Relaxed structures: La2AgSi3

Films of La2AgSi3 with (11-20) faces were cut to different thicknesses. Each has the bulk's composition, and bare surfaces. Indices refer to the conventional cell of the ordered crystal (P-6m2). The in-plane lattice was held at the bulk's, and all atoms relaxed.

La2AgSi3 (P-6m2), relaxed in PBEsol:
{"group": "P-6m2", "cell": {"a": 4.223, "c": 8.529}, "sites": [["Ag", "1a", 0, 0, 0], ["La", "2i", "2/3", "1/3", 0.2543], ["Si", "1b", 0, 0, 0.5], ["Si", "1c", "1/3", "2/3", 0], ["Si", "1d", "1/3", "2/3", 0.5]]}

The (11-20) surface of La2AgSi3 (P-6m2), 4.2 Å film, relaxed in r2SCAN:
12
Lattice="8.7102 0 0 0 7.3757 0 0 0 15.1113" pbc="T T F"
Ag 0 0.841 6.131
Si 4.355 1.378 6.497
Si 4.355 6.289 6.505
La 2.254 3.872 6.568
La 6.456 3.872 6.568
Si 0 5.874 6.962
Si 0 2.186 8.15
La 2.254 0.184 8.544
La 6.456 0.184 8.544
Si 4.355 2.601 8.606
Si 4.355 5.066 8.614
Ag 0 4.529 8.98

The (11-20) surface of La2AgSi3 (P-6m2), 4.2 Å film, relaxed in PBEsol:
12
Lattice="8.5295 0 0 0 7.3136 0 0 0 15.1113" pbc="T T F"
Ag 0 0.885 6.159
Si 4.265 1.359 6.499
Si 4.265 6.215 6.508
La 2.212 3.814 6.568
La 6.318 3.814 6.568
Si 0 5.854 6.929
Si 0 2.197 8.182
La 2.212 0.158 8.543
La 6.318 0.158 8.543
Si 4.265 2.558 8.603
Si 4.265 5.015 8.613
Ag 0 4.542 8.952

The (11-20) surface of La2AgSi3 (P-6m2), 6.3 Å film, relaxed in r2SCAN:
18
Lattice="8.7102 0 0 0 7.3757 0 0 0 17.2226" pbc="T T F"
Si 0 5.905 6.318
Si 4.355 1.299 6.548
La 2.217 3.8 6.511
La 6.493 3.8 6.511
Si 4.355 6.144 6.549
Ag 0 1.027 6.553
La 2.241 0.018 8.611
La 6.469 0.018 8.611
Si 4.355 2.43 8.611
Si 0 2.587 8.611
Ag 0 5.038 8.611
Si 4.355 4.968 8.611
Ag 0 1.027 10.669
Si 4.355 1.299 10.674
La 2.217 3.8 10.712
La 6.493 3.8 10.712
Si 4.355 6.144 10.673
Si 0 5.905 10.905

The (11-20) surface of La2AgSi3 (P-6m2), 6.3 Å film, relaxed in PBEsol:
18
Lattice="8.5295 0 0 0 7.3136 0 0 0 17.2226" pbc="T T F"
Si 0 5.881 6.328
Si 4.265 1.281 6.547
La 2.17 3.729 6.547
La 6.359 3.729 6.547
Si 4.265 6.084 6.541
Ag 0 1.041 6.56
La 2.194 0.035 8.611
La 6.335 0.035 8.611
Si 4.265 2.425 8.611
Si 0 2.577 8.611
Si 4.265 4.926 8.611
Ag 0 5.021 8.611
Ag 0 1.041 10.663
Si 4.265 1.281 10.676
La 2.17 3.729 10.675
La 6.359 3.729 10.675
Si 4.265 6.084 10.682
Si 0 5.881 10.895

The (11-20) surface of La2AgSi3 (P-6m2), 8.4 Å film, relaxed in r2SCAN:
24
Lattice="8.7102 0 0 0 7.3757 0 0 0 19.3338" pbc="T T F"
Ag 0 0.993 6.422
Si 0 5.877 6.446
La 2.23 3.798 6.545
La 6.48 3.798 6.545
Si 4.355 1.309 6.573
Si 4.355 6.175 6.597
Si 0 2.518 8.418
La 2.22 0 8.547
La 6.49 0 8.547
Si 4.355 2.467 8.637
Si 4.355 4.963 8.637
Ag 0 4.979 8.767
Ag 0 1.292 10.567
Si 4.355 1.276 10.697
Si 4.355 6.155 10.697
La 2.22 3.688 10.787
La 6.49 3.688 10.787
Si 0 6.206 10.916
Si 4.355 2.487 12.737
La 2.23 0.11 12.789
La 6.48 0.11 12.789
Si 4.355 4.997 12.761
Si 0 2.189 12.888
Ag 0 4.681 12.912

The (11-20) surface of La2AgSi3 (P-6m2), 8.4 Å film, relaxed in PBEsol:
24
Lattice="8.5295 0 0 0 7.3136 0 0 0 19.3338" pbc="T T F"
Si 0 5.851 6.439
Ag 0 1.004 6.459
Si 4.265 1.293 6.576
La 2.183 3.741 6.58
La 6.347 3.741 6.58
Si 4.265 6.118 6.595
Si 0 2.499 8.459
La 2.175 0.007 8.577
La 6.354 0.007 8.577
Si 4.265 2.447 8.639
Si 4.265 4.917 8.638
Ag 0 4.944 8.742
Ag 0 1.287 10.592
Si 4.265 1.26 10.696
Si 4.265 6.104 10.695
La 2.175 3.664 10.757
La 6.354 3.664 10.757
Si 0 6.155 10.875
Si 4.265 2.461 12.739
La 2.183 0.084 12.754
La 6.347 0.084 12.754
Si 4.265 4.95 12.757
Si 0 2.194 12.895
Ag 0 4.661 12.875
